Relaxed structures from a DFT study of Ni on Si's site in Si (Fd-3m)

They can include metastable forms, forms that only their symmetry keeps from distorting, and reference structures, such as a clean host or a free molecule. Many lattices were held, and may come from another functional. Learned potentials proposed many of the starting structures, and made any amorphous part.

A supercell with the defect (1 Ni and 215 Si atoms, charge -1, net moment 1 μB), relaxed in HSE06:
216
Lattice="16.3327 0 0 0 0 16.3327 0 -16.3327 0" pbc="T T T"
Si 0.683 -15.652 0.68
Si 6.127 -15.65 0.68
Si 11.572 -15.648 0.672
Si 3.407 -12.929 0.685
Si 8.848 -12.919 0.672
Si 14.291 -12.929 0.68
Si 0.682 -10.209 0.682
Si 6.127 -10.209 0.695
Si 11.567 -10.203 0.681
Si 3.405 -7.491 0.689
Si 8.844 -7.483 0.69
Si 14.291 -7.485 0.681
Si 0.682 -4.766 0.686
Si 6.125 -4.768 0.682
Si 11.565 -4.768 0.679
Si 3.404 -2.043 0.682
Si 8.847 -2.041 0.678
Si 14.3 -2.044 0.671
Si 4.766 -14.293 2.047
Si 10.213 -14.277 2.025
Si 15.66 -14.287 2.042
Si 2.048 -11.566 2.046
Si 12.931 -11.565 2.041
Si 10.205 -8.847 2.05
Si 15.654 -8.845 2.043
Si 2.046 -6.125 2.049
Si 12.928 -6.125 2.044
Si 4.768 -3.403 2.041
Si 10.21 -3.401 2.039
Si 15.653 -3.403 2.045
Si 2.041 -0.682 2.042
Si 7.489 -0.677 2.04
Si 12.955 -0.673 2.016
Si 7.486 -11.58 2.056
Si 4.77 -8.842 2.058
Si 7.49 -6.108 2.059
Si 3.401 -15.655 3.402
Si 8.862 -15.638 3.382
Si 14.3 -15.648 3.399
Si 6.138 -12.96 3.424
Si 0.686 -12.926 3.407
Si 11.571 -12.926 3.401
Si 3.414 -10.215 3.415
Si 8.846 -10.213 3.412
Si 14.291 -10.203 3.405
Si 0.686 -7.49 3.407
Si 6.128 -7.47 3.42
Si 11.561 -7.478 3.41
Si 3.407 -4.759 3.409
Si 14.293 -4.768 3.407
Si 8.839 -4.725 3.43
Si 0.683 -2.043 3.406
Si 6.12 -2.036 3.4
Si 11.615 -2.045 3.357
Si 10.294 -0.651 4.679
Si 7.475 -14.36 4.796
Si 2.048 -14.293 4.766
Si 12.947 -14.277 4.759
Si 4.774 -11.59 4.773
Si 10.198 -11.586 4.774
Si 15.661 -11.558 4.765
Si 2.058 -8.842 4.771
Si 7.486 -8.845 4.773
Si 12.922 -8.847 4.767
Si 4.784 -6.088 4.786
Si 10.201 -6.106 4.771
Si 15.653 -6.131 4.767
Si 2.043 -3.402 4.772
Si 12.933 -3.401 4.762
Si 7.513 -3.309 4.807
Si 4.763 -0.679 4.764
Si 15.655 -0.679 4.765
Si 0.683 -15.652 6.128
Si 11.591 -15.638 6.11
Si 3.439 -12.975 6.139
Si 8.845 -12.973 6.127
Si 14.3 -12.918 6.124
Si 0.698 -10.209 6.129
Si 6.131 -10.219 6.131
Si 11.559 -10.213 6.126
Si 3.418 -7.471 6.13
Si 8.84 -7.471 6.131
Si 14.282 -7.483 6.128
Si 0.682 -4.768 6.127
Si 6.137 -4.696 6.149
Si 11.543 -4.726 6.133
Si 3.406 -2.042 6.129
Si 14.294 -2.041 6.125
Si 8.891 -1.822 6.085
Si 6.225 -15.836 6.181
Si 4.824 -14.386 7.466
Si 10.176 -14.361 7.496
Si 15.654 -14.287 7.486
Si 2.064 -11.589 7.484
Si 7.488 -11.598 7.484
Si 12.916 -11.581 7.486
Si 15.649 -8.852 7.486
Si 4.773 -8.846 7.487
Si 10.199 -8.845 7.486
Si 2.044 -6.124 7.493
Si 7.484 -6.094 7.488
Si 12.914 -6.109 7.482
Si 15.652 -3.405 7.487
Si 4.775 -3.347 7.533
Si 10.167 -3.311 7.459
Ni 7.466 -0.867 7.504
Si 2.042 -0.681 7.49
Si 12.932 -0.677 7.483
Si 8.791 -15.838 8.745
Si 14.292 -15.65 8.845
Si 6.135 -12.982 8.836
Si 11.548 -12.961 8.834
Si 0.68 -12.924 8.848
Si 3.415 -10.218 8.845
Si 8.841 -10.219 8.84
Si 14.277 -10.209 8.845
Si 0.682 -7.494 8.848
Si 6.128 -7.473 8.844
Si 11.552 -7.471 8.844
Si 3.404 -4.753 8.849
Si 14.291 -4.768 8.847
Si 8.824 -4.696 8.835
Si 0.679 -2.043 8.848
Si 3.4 -15.656 8.857
Si 11.573 -2.037 8.852
Si 6.064 -1.9 8.909
Si 7.506 -14.388 10.147
Si 2.038 -14.288 10.206
Si 12.925 -14.293 10.205
Si 4.779 -11.595 10.193
Si 10.198 -11.59 10.198
Si 15.647 -11.563 10.206
Si 2.049 -8.855 10.205
Si 7.485 -8.846 10.2
Si 12.914 -8.843 10.201
Si 4.763 -6.117 10.209
Si 10.186 -6.088 10.188
Si 15.649 -6.134 10.207
Si 2.032 -3.407 10.216
Si 12.932 -3.404 10.205
Si 7.439 -3.348 10.197
Si 10.208 -0.68 10.208
Si 15.651 -0.68 10.208
Si 4.68 -0.684 10.291
Si 8.833 -12.977 11.532
Si 0.678 -15.651 11.57
Si 6.114 -15.656 11.571
Si 11.569 -15.655 11.57
Si 3.405 -12.932 11.567
Si 14.287 -12.929 11.564
Si 0.68 -10.208 11.568
Si 6.127 -10.218 11.557
Si 11.557 -10.216 11.558
Si 3.406 -7.488 11.566
Si 8.842 -7.472 11.554
Si 14.283 -7.491 11.567
Si 0.673 -4.772 11.57
Si 6.123 -4.753 11.568
Si 11.563 -4.759 11.565
Si 3.35 -2.053 11.622
Si 8.843 -2.042 11.566
Si 14.291 -2.043 11.568
Si 4.767 -14.288 12.934
Si 10.205 -14.293 12.924
Si 15.649 -14.289 12.927
Si 2.043 -11.57 12.929
Si 7.489 -11.589 12.907
Si 12.926 -11.566 12.924
Si 4.767 -8.855 12.924
Si 10.201 -8.842 12.914
Si 15.65 -8.847 12.929
Si 2.042 -6.129 12.93
Si 7.48 -6.125 12.929
Si 12.923 -6.125 12.926
Si 4.756 -3.408 12.94
Si 10.201 -3.402 12.929
Si 15.648 -3.405 12.931
Si 7.482 -0.681 12.93
Si 12.93 -0.682 12.93
Si 2.012 -0.679 12.96
Si 3.402 -15.651 14.293
Si 8.844 -15.652 14.289
Si 14.291 -15.652 14.289
Si 0.682 -12.931 14.29
Si 6.124 -12.924 14.292
Si 11.564 -12.927 14.285
Si 3.403 -10.208 14.291
Si 8.843 -10.21 14.273
Si 14.289 -10.209 14.29
Si 0.679 -7.486 14.293
Si 6.124 -7.494 14.29
Si 11.564 -7.49 14.285
Si 3.402 -4.772 14.299
Si 8.845 -4.768 14.291
Si 14.285 -4.766 14.29
Si 0.666 -2.046 14.306
Si 6.123 -2.043 14.293
Si 11.566 -2.043 14.289
Si 12.93 -14.287 15.645
Si 10.207 -11.559 15.643
Si 10.207 -0.679 15.65
Si 2.045 -14.289 15.655
Si 7.486 -14.287 15.651
Si 4.766 -11.563 15.658
Si 15.653 -11.569 15.652
Si 7.486 -8.852 15.655
Si 2.042 -8.847 15.655
Si 12.929 -8.846 15.65
Si 4.765 -6.134 15.656
Si 10.205 -6.131 15.652
Si 15.651 -6.123 15.653
Si 2.041 -3.405 15.657
Si 7.485 -3.405 15.652
Si 12.927 -3.403 15.652
Si 4.764 -0.68 15.654
Si 15.65 -0.678 15.654

A supercell with the defect (1 Ni and 215 Si atoms, charge -1, net moment 3 μB), relaxed in HSE06:
216
Lattice="16.3327 0 0 0 0 16.3327 0 -16.3327 0" pbc="T T T"
Si 0.678 -15.654 0.678
Si 6.124 -15.653 0.681
Si 11.57 -15.653 0.678
Si 3.401 -12.932 0.68
Si 8.847 -12.931 0.68
Si 14.29 -12.932 0.679
Si 0.68 -10.208 0.681
Si 6.124 -10.209 0.68
Si 11.57 -10.208 0.679
Si 3.402 -7.486 0.68
Si 8.848 -7.485 0.68
Si 14.292 -7.484 0.678
Si 0.68 -4.763 0.678
Si 6.125 -4.763 0.68
Si 11.572 -4.761 0.677
Si 3.401 -2.042 0.679
Si 8.848 -2.04 0.679
Si 14.293 -2.04 0.677
Si 4.762 -14.292 2.043
Si 10.209 -14.292 2.041
Si 15.652 -14.292 2.042
Si 2.04 -11.571 2.042
Si 7.486 -11.57 2.042
Si 12.931 -11.57 2.041
Si 4.763 -8.847 2.042
Si 10.209 -8.847 2.041
Si 15.651 -8.846 2.04
Si 2.041 -6.123 2.041
Si 7.487 -6.124 2.041
Si 12.931 -6.123 2.04
Si 4.763 -3.402 2.041
Si 10.21 -3.402 2.04
Si 15.652 -3.401 2.04
Si 2.04 -0.68 2.042
Si 7.487 -0.682 2.041
Si 12.932 -0.68 2.041
Si 3.4 -15.653 3.406
Si 8.846 -15.653 3.403
Si 14.292 -15.654 3.406
Si 0.679 -12.933 3.406
Si 6.123 -12.931 3.404
Si 11.57 -12.932 3.404
Si 3.402 -10.21 3.404
Si 8.847 -10.209 3.403
Si 14.292 -10.208 3.403
Si 0.68 -7.487 3.403
Si 6.124 -7.486 3.403
Si 11.57 -7.485 3.403
Si 3.401 -4.762 3.404
Si 8.848 -4.763 3.403
Si 14.291 -4.762 3.404
Si 0.678 -2.041 3.406
Si 6.125 -2.041 3.403
Si 11.57 -2.042 3.404
Si 2.036 -14.297 4.77
Si 7.485 -14.293 4.766
Si 12.931 -14.292 4.768
Si 4.761 -11.572 4.766
Si 10.209 -11.57 4.765
Si 15.65 -11.57 4.764
Si 2.04 -8.848 4.765
Si 7.486 -8.847 4.764
Si 12.931 -8.847 4.764
Si 4.763 -6.124 4.764
Si 10.21 -6.123 4.765
Si 15.653 -6.123 4.764
Si 2.041 -3.401 4.768
Si 7.486 -3.402 4.765
Si 12.934 -3.398 4.768
Si 4.763 -0.683 4.765
Si 10.209 -0.68 4.764
Si 15.652 -0.68 4.771
Si 0.677 -15.655 6.14
Si 6.121 -15.653 6.128
Si 11.573 -15.657 6.13
Si 3.399 -12.934 6.128
Si 8.847 -12.932 6.127
Si 14.296 -12.935 6.13
Si 0.68 -10.211 6.127
Si 6.123 -10.209 6.126
Si 11.57 -10.21 6.127
Si 3.401 -7.486 6.127
Si 8.847 -7.486 6.125
Si 14.291 -7.484 6.127
Si 0.676 -4.76 6.13
Si 6.123 -4.762 6.127
Si 11.571 -4.761 6.127
Si 3.397 -2.036 6.13
Si 8.848 -2.042 6.127
Si 14.292 -2.041 6.137
Si 4.757 -14.297 7.492
Si 10.211 -14.292 7.487
Si 15.635 -14.308 7.503
Si 2.036 -11.576 7.491
Si 7.485 -11.571 7.487
Si 12.932 -11.573 7.487
Si 4.762 -8.848 7.487
Si 10.21 -8.846 7.487
Si 15.652 -8.847 7.487
Si 2.041 -6.121 7.487
Si 7.486 -6.123 7.487
Si 12.935 -6.119 7.49
Si 4.76 -3.401 7.487
Si 10.213 -3.398 7.49
Si 15.665 -3.388 7.501
Si 2.024 -0.697 7.503
Si 7.486 -0.681 7.487
Si 12.945 -0.668 7.501
Si 8.849 -15.654 8.849
Si 0.677 -12.945 8.85
Si 6.121 -12.933 8.848
Si 3.4 -10.211 8.848
Si 8.846 -10.208 8.848
Si 14.292 -10.211 8.848
Si 0.679 -7.483 8.848
Si 6.124 -7.487 8.848
Si 11.57 -7.484 8.847
Si 8.849 -4.763 8.847
Si 14.291 -4.751 8.849
Si 6.121 -2.041 8.849
Si 11.582 -2.042 8.849
Si 3.387 -15.655 8.85
Si 14.332 -15.698 8.893
Si 11.573 -12.935 8.852
Si 3.398 -4.76 8.852
Si 0.635 -2 8.893
Si 2.024 -14.308 10.225
Si 7.486 -14.292 10.208
Si 12.945 -14.306 10.195
Si 4.763 -11.57 10.21
Si 10.209 -11.57 10.207
Si 15.652 -11.576 10.208
Si 2.04 -8.847 10.208
Si 7.487 -8.846 10.209
Si 12.932 -8.846 10.207
Si 4.763 -6.123 10.207
Si 10.211 -6.121 10.21
Si 15.653 -6.116 10.207
Si 2.026 -3.387 10.195
Si 7.487 -3.401 10.208
Si 12.952 -3.381 10.224
Si 4.756 -0.68 10.208
Si 10.217 -0.68 10.207
Ni 15.664 -0.668 10.196
Si 0.635 -15.698 11.528
Si 14.353 -1.98 11.507
Si 6.122 -15.654 11.569
Si 11.582 -15.654 11.569
Si 3.397 -12.935 11.564
Si 8.848 -12.932 11.57
Si 14.292 -12.942 11.568
Si 0.679 -10.211 11.568
Si 6.125 -10.208 11.568
Si 11.57 -10.209 11.569
Si 3.401 -7.484 11.569
Si 8.848 -7.484 11.567
Si 14.293 -7.482 11.567
Si 0.678 -4.751 11.569
Si 6.123 -4.762 11.569
Si 11.577 -4.755 11.561
Si 3.39 -2.041 11.568
Si 8.851 -2.04 11.568
Si 4.759 -14.292 12.929
Si 10.213 -14.296 12.926
Si 15.665 -14.306 12.915
Si 2.041 -11.573 12.928
Si 7.486 -11.57 12.929
Si 12.934 -11.573 12.925
Si 4.763 -8.847 12.929
Si 10.21 -8.846 12.929
Si 15.652 -8.846 12.928
Si 2.037 -6.119 12.925
Si 7.488 -6.123 12.929
Si 12.933 -6.118 12.927
Si 4.76 -3.398 12.926
Si 10.215 -3.4 12.928
Si 15.636 -3.381 12.908
Si 2.026 -0.668 12.915
Si 7.487 -0.68 12.928
Si 12.952 -0.697 12.908
Si 3.397 -15.657 14.287
Si 8.849 -15.652 14.29
Si 14.291 -15.654 14.278
Si 0.676 -12.935 14.287
Si 6.123 -12.932 14.29
Si 11.571 -12.932 14.289
Si 3.401 -10.21 14.289
Si 8.847 -10.208 14.29
Si 14.291 -10.209 14.289
Si 0.68 -7.484 14.289
Si 6.125 -7.485 14.29
Si 11.572 -7.483 14.288
Si 3.401 -4.761 14.289
Si 8.85 -4.761 14.289
Si 14.299 -4.755 14.282
Si 0.678 -2.042 14.278
Si 6.123 -2.042 14.29
Si 11.578 -2.034 14.283
Si 2.04 -14.292 15.649
Si 12.935 -14.296 15.647
Si 12.931 -8.846 15.65
Si 15.651 -6.121 15.648
Si 2.037 -3.398 15.646
Si 12.933 -3.401 15.645
Si 10.212 -0.682 15.649
Si 15.653 -0.68 15.643
Si 7.486 -14.292 15.651
Si 4.763 -11.57 15.651
Si 10.21 -11.57 15.65
Si 15.652 -11.57 15.651
Si 2.041 -8.846 15.651
Si 7.486 -8.846 15.651
Si 4.763 -6.122 15.65
Si 10.21 -6.123 15.65
Si 7.487 -3.402 15.65
Si 4.763 -0.68 15.651
